Relaxed structures: Pm-3m ZrRu(100) on P42/mnm CrO2(100)

6 cells of ZrRu(100) on 5 of CrO2(100), with [012] along [012]; the film is strained by +0.9% and +0.1% in the plane and −0.1% along its normal. The learned potential PET-MAD placed the film on the substrate, for up to three pairs of terminations. DFT then relaxed up to 6 Å on each side of the interface, with the rest of the substrate held and the rest of the film rigid, and the same atoms of each slab alone.

The interface (30 Cr, 60 O, 24 Ru and 24 Zr atoms), relaxed in r2SCAN+rVV10:
138
Lattice="-5.8283 4.4063 0 -2.9141 -8.8125 0 0 0 40.32" pbc="T T F"
O -2.914 -7.479 7.344
O -5.828 -3.073 7.344
O -2.914 -3.073 7.344
O -5.828 1.333 7.344
O -2.914 1.333 7.344
Cr -4.371 -6.609 8.214
Cr -7.285 -2.203 8.214
Cr -4.371 -2.203 8.214
Cr -1.457 -2.203 8.214
Cr -4.371 2.203 8.214
O -5.828 -5.74 9.083
O -2.914 -5.74 9.083
O -5.828 -1.333 9.083
O -2.914 -1.333 9.083
O -5.828 3.073 9.083
O -7.285 -3.537 9.547
O -4.371 -3.537 9.547
O -1.457 -3.537 9.547
O -4.371 0.87 9.547
O -1.457 0.87 9.547
Cr -5.828 -4.406 10.417
Cr -2.914 -4.406 10.417
Cr -5.828 0 10.417
Cr -2.914 0 10.417
Cr 0 0 10.417
O -7.285 -5.276 11.286
O -4.371 -5.276 11.286
O -7.285 -0.87 11.286
O -4.371 -0.87 11.286
O -1.457 -0.87 11.286
O -2.914 -7.479 11.75
O -5.828 -3.073 11.75
O -2.914 -3.073 11.75
O -5.828 1.333 11.75
O -2.914 1.333 11.75
Cr -4.371 -6.609 12.62
Cr -7.285 -2.203 12.62
Cr -4.371 -2.203 12.62
Cr -1.457 -2.203 12.62
Cr -4.371 2.203 12.62
O -5.828 -5.74 13.489
O -2.914 -5.74 13.489
O -5.828 -1.333 13.489
O -2.914 -1.333 13.489
O -5.828 3.073 13.489
O -7.285 -3.537 13.953
O -4.371 -3.537 13.953
O -1.457 -3.537 13.953
O -4.371 0.87 13.953
O -1.457 0.87 13.953
Cr -5.835 -4.415 14.803
Cr -2.919 -4.406 14.795
Cr -5.824 -0.001 14.794
Cr -2.908 -0.013 14.805
Cr -5.831 4.389 14.805
O -7.292 -5.29 15.687
O -4.381 -5.283 15.669
O -7.286 -0.863 15.659
O -4.368 -0.878 15.667
O -1.451 -0.887 15.684
O -2.92 -7.491 16.169
O -5.824 -3.08 16.172
O -2.919 -3.1 16.201
O -5.829 1.288 16.223
O -2.913 1.29 16.21
Cr -7.287 -2.159 16.938
Cr -4.371 -6.592 16.963
Cr -4.367 -2.175 16.97
Cr -1.46 -2.206 17.007
Cr -4.373 2.203 16.998
O -5.822 -5.749 17.896
O -2.926 -5.725 17.871
O -5.818 -1.321 17.893
O -2.914 -1.311 17.909
O -5.828 3.062 17.941
O -7.292 -3.429 18.384
O -4.381 -3.417 18.552
O -1.5 -3.44 18.581
O -4.362 0.986 18.62
O -1.437 1.008 18.579
Cr -5.869 -4.389 19.031
Cr -8.706 -4.373 19.085
Cr -5.871 -0.015 19.124
Cr -2.873 -0.019 19.143
Cr -2.955 -4.466 19.159
O -7.308 -0.91 20.225
O -4.634 -5.19 20.433
O -1.352 -0.947 20.443
O -7.259 -4.705 20.52
O -4.05 -0.677 20.558
Zr -2.808 -1.923 21.781
Zr -4.341 -6.612 21.877
Zr -5.757 3.674 21.941
Zr -5.737 -3.915 21.952
Zr -4.323 0.723 22.06
Zr -7.246 -0.792 22.153
Ru -6.444 -5.903 23.646
Ru -3.591 -4.43 23.636
Ru -7.975 -2.997 23.648
Ru -5.051 -1.52 23.649
Ru -2.201 -0.04 23.634
Ru -6.507 1.471 23.625
Zr -2.867 -2.237 25.22
Zr -4.311 -6.643 25.267
Zr -5.771 -3.701 25.258
Zr -7.237 -0.768 25.317
Zr -4.331 0.701 25.307
Zr -5.78 3.642 25.27
Ru -6.504 -5.904 26.871
Ru -3.587 -4.434 26.875
Ru -7.957 -2.969 26.877
Ru -5.043 -1.499 26.879
Ru -2.13 -0.028 26.87
Ru -6.51 1.444 26.873
Zr -4.315 -6.637 28.545
Zr -5.772 -3.7 28.545
Zr -2.858 -2.231 28.545
Zr -7.229 -0.762 28.545
Zr -4.315 0.707 28.545
Zr -5.772 3.644 28.545
Ru -6.503 -5.907 30.078
Ru -3.589 -4.438 30.078
Ru -7.96 -2.97 30.078
Ru -5.046 -1.501 30.078
Ru -2.132 -0.032 30.078
Ru -6.503 1.437 30.078
Zr -4.317 -6.644 31.87
Zr -5.774 -3.707 31.87
Zr -2.859 -2.238 31.87
Zr -7.231 -0.77 31.87
Zr -4.316 0.699 31.87
Zr -5.774 3.637 31.87
Ru -6.503 -5.912 33.156
Ru -3.589 -4.443 33.156
Ru -7.96 -2.974 33.156
Ru -5.046 -1.506 33.156
Ru -2.132 -0.037 33.156
Ru -6.503 1.432 33.156

The strained slab of Pm-3m ZrRu(100) alone (24 Ru and 24 Zr atoms), relaxed in r2SCAN+rVV10:
48
Lattice="-5.8283 4.4063 0 -2.9141 -8.8125 0 0 0 25.6" pbc="T T F"
Zr -4.321 -6.611 7.306
Zr -5.781 -3.675 7.307
Zr -2.866 -2.205 7.308
Zr -7.236 -0.738 7.307
Zr -4.323 0.735 7.307
Zr -5.781 3.672 7.306
Ru -6.509 -5.878 8.808
Ru -3.595 -4.409 8.807
Ru -7.968 -2.941 8.807
Ru -5.054 -1.472 8.807
Ru -2.14 -0.004 8.807
Ru -6.51 1.466 8.807
Zr -4.325 -6.613 10.499
Zr -5.783 -3.676 10.5
Zr -2.869 -2.208 10.5
Zr -7.239 -0.738 10.499
Zr -4.324 0.731 10.499
Zr -5.783 3.667 10.5
Ru -6.51 -5.878 12.081
Ru -3.596 -4.41 12.081
Ru -7.967 -2.941 12.08
Ru -5.053 -1.472 12.081
Ru -2.139 -0.003 12.081
Ru -6.51 1.465 12.08
Zr -4.324 -6.612 13.751
Zr -5.781 -3.674 13.751
Zr -2.867 -2.205 13.751
Zr -7.238 -0.737 13.751
Zr -4.324 0.732 13.751
Zr -5.781 3.669 13.751
Ru -6.512 -5.882 15.284
Ru -3.598 -4.413 15.284
Ru -7.969 -2.944 15.284
Ru -5.055 -1.475 15.284
Ru -2.14 -0.007 15.284
Ru -6.512 1.462 15.284
Zr -4.325 -6.619 17.076
Zr -5.782 -3.682 17.076
Zr -2.868 -2.213 17.076
Zr -7.239 -0.744 17.076
Zr -4.325 0.725 17.076
Zr -5.782 3.662 17.076
Ru -6.512 -5.887 18.362
Ru -3.598 -4.418 18.362
Ru -7.969 -2.949 18.362
Ru -5.055 -1.48 18.362
Ru -2.141 -0.012 18.362
Ru -6.512 1.457 18.362

The interface (30 Cr, 60 O, 24 Ru and 24 Zr atoms), relaxed in r2SCAN+rVV10:
138
Lattice="-5.8283 4.4063 0 -2.9141 -8.8125 0 0 0 40.32" pbc="T T F"
O -2.914 -7.479 7.348
O -5.828 -3.073 7.348
O -2.914 -3.073 7.348
O -5.828 1.333 7.348
O -2.914 1.333 7.348
Cr -4.371 -6.609 8.217
Cr -7.285 -2.203 8.217
Cr -4.371 -2.203 8.217
Cr -1.457 -2.203 8.217
Cr -4.371 2.203 8.217
O -5.828 -5.74 9.087
O -2.914 -5.74 9.087
O -5.828 -1.333 9.087
O -2.914 -1.333 9.087
O -5.828 3.073 9.087
O -7.285 -3.537 9.551
O -4.371 -3.537 9.551
O -1.457 -3.537 9.551
O -4.371 0.87 9.551
O -1.457 0.87 9.551
Cr -5.828 -4.406 10.421
Cr -2.914 -4.406 10.421
Cr -5.828 0 10.421
Cr -2.914 0 10.421
Cr 0 0 10.421
O -7.285 -5.276 11.29
O -4.371 -5.276 11.29
O -7.285 -0.87 11.29
O -4.371 -0.87 11.29
O -1.457 -0.87 11.29
O -2.914 -7.479 11.754
O -5.828 -3.073 11.754
O -2.914 -3.073 11.754
O -5.828 1.333 11.754
O -2.914 1.333 11.754
Cr -4.371 -6.609 12.624
Cr -7.285 -2.203 12.624
Cr -4.371 -2.203 12.624
Cr -1.457 -2.203 12.624
Cr -4.371 2.203 12.624
O -5.828 -5.74 13.493
O -2.914 -5.74 13.493
O -5.828 -1.333 13.493
O -2.914 -1.333 13.493
O -5.828 3.073 13.493
O -7.285 -3.537 13.957
O -4.371 -3.537 13.957
O -1.457 -3.537 13.957
O -4.371 0.87 13.957
O -1.457 0.87 13.957
Cr -2.913 -8.811 14.801
Cr -5.821 -4.422 14.81
Cr -2.918 -4.423 14.809
Cr -5.832 -0.002 14.807
Cr -2.921 0.002 14.806
O -7.275 -5.277 15.684
O -4.37 -5.29 15.703
O -7.292 -0.879 15.683
O -4.386 -0.871 15.669
O -1.454 -0.86 15.661
O -2.903 -3.058 16.122
O -2.934 -7.507 16.204
O -5.834 -3.093 16.168
O -5.803 1.347 16.162
O -2.931 1.312 16.227
Cr -1.442 -2.175 16.947
Cr -7.298 -2.221 16.98
Cr -4.358 -2.213 16.951
Cr -4.37 2.246 17.013
Cr -4.387 -6.624 17.053
O -2.922 -1.309 17.835
O -2.897 -5.741 17.94
O -5.832 -1.322 17.887
O -5.831 3.111 17.89
O -5.835 -5.723 17.956
O -1.432 -3.48 18.286
O -4.332 -3.472 18.378
O -7.287 -3.447 18.494
O -1.488 0.925 18.526
O -4.415 0.982 18.603
Cr -2.867 -4.374 19.057
Cr -5.807 -0.062 19.084
Cr -5.812 -4.394 19.181
Cr -2.956 -0.139 19.187
Cr -0.029 -0.055 19.187
O -4.47 -1 20.149
O -1.528 -0.874 20.142
O -4.245 -5.023 20.18
O -7.149 -0.22 20.331
O -7.267 -5.045 20.358
Ru -4.883 -1.958 21.849
Ru -3.732 -5.034 22.046
Ru -7.842 -3.782 21.969
Ru -1.994 -0.684 22.028
Ru -6.64 0.772 22.021
Ru -3.686 2.465 21.989
Zr -7.214 -1.414 23.235
Zr -4.322 -7.263 23.281
Zr -4.314 0.156 23.251
Zr -5.76 -4.309 23.415
Zr -2.881 -2.834 23.364
Zr -5.777 3.028 23.426
Ru -3.573 -5.058 25.096
Ru -7.97 -3.556 25.081
Ru -5.053 -2.1 25.059
Ru -2.148 -0.629 25.099
Ru -6.494 0.83 25.082
Ru -3.57 2.285 25.087
Zr -4.314 -7.249 26.598
Zr -5.772 -4.31 26.629
Zr -2.859 -2.846 26.612
Zr -7.229 -1.372 26.582
Zr -4.317 0.092 26.587
Zr -5.776 3.028 26.633
Ru -3.588 -5.049 28.269
Ru -7.959 -3.58 28.269
Ru -5.045 -2.111 28.269
Ru -2.131 -0.642 28.269
Ru -6.502 0.826 28.269
Ru -3.588 2.295 28.269
Zr -4.313 -7.248 29.881
Zr -5.77 -4.31 29.881
Zr -2.856 -2.842 29.881
Zr -7.227 -1.373 29.881
Zr -4.313 0.096 29.881
Zr -5.77 3.033 29.881
Ru -3.591 -5.051 31.575
Ru -7.962 -3.583 31.575
Ru -5.048 -2.114 31.575
Ru -2.133 -0.645 31.575
Ru -6.505 0.824 31.575
Ru -3.591 2.292 31.575
Zr -4.32 -7.251 33.105
Zr -5.777 -4.314 33.105
Zr -2.863 -2.845 33.105
Zr -7.234 -1.376 33.105
Zr -4.32 0.092 33.105
Zr -5.777 3.03 33.105

The strained slab of Pm-3m ZrRu(100) alone (24 Ru and 24 Zr atoms), relaxed in r2SCAN+rVV10:
48
Lattice="-5.8283 4.4063 0 -2.9141 -8.8125 0 0 0 25.6" pbc="T T F"
Ru -3.629 -5.214 7.345
Ru -8 -3.745 7.345
Ru -5.086 -2.276 7.345
Ru -2.172 -0.808 7.345
Ru -6.543 0.661 7.345
Ru -3.629 2.13 7.345
Zr -4.356 -7.416 8.582
Zr -5.813 -4.478 8.582
Zr -2.899 -3.01 8.582
Zr -7.27 -1.541 8.582
Zr -4.356 -0.072 8.582
Zr -5.813 2.865 8.582
Ru -3.628 -5.212 10.348
Ru -8 -3.743 10.348
Ru -5.085 -2.275 10.348
Ru -2.171 -0.806 10.348
Ru -6.542 0.663 10.348
Ru -3.628 2.132 10.348
Zr -4.356 -7.413 11.851
Zr -5.813 -4.476 11.851
Zr -2.899 -3.007 11.851
Zr -7.27 -1.539 11.851
Zr -4.356 -0.07 11.851
Zr -5.813 2.868 11.851
Ru -3.628 -5.211 13.516
Ru -7.999 -3.742 13.516
Ru -5.085 -2.273 13.516
Ru -2.171 -0.804 13.516
Ru -6.542 0.664 13.516
Ru -3.628 2.133 13.516
Zr -4.353 -7.41 15.128
Zr -5.81 -4.473 15.128
Zr -2.896 -3.004 15.128
Zr -7.267 -1.535 15.128
Zr -4.353 -0.066 15.128
Zr -5.81 2.871 15.128
Ru -3.631 -5.214 16.822
Ru -8.002 -3.745 16.822
Ru -5.088 -2.276 16.822
Ru -2.173 -0.807 16.822
Ru -6.545 0.661 16.822
Ru -3.631 2.13 16.822
Zr -4.36 -7.414 18.351
Zr -5.817 -4.476 18.351
Zr -2.903 -3.007 18.351
Zr -7.274 -1.539 18.351
Zr -4.36 -0.07 18.351
Zr -5.817 2.868 18.351
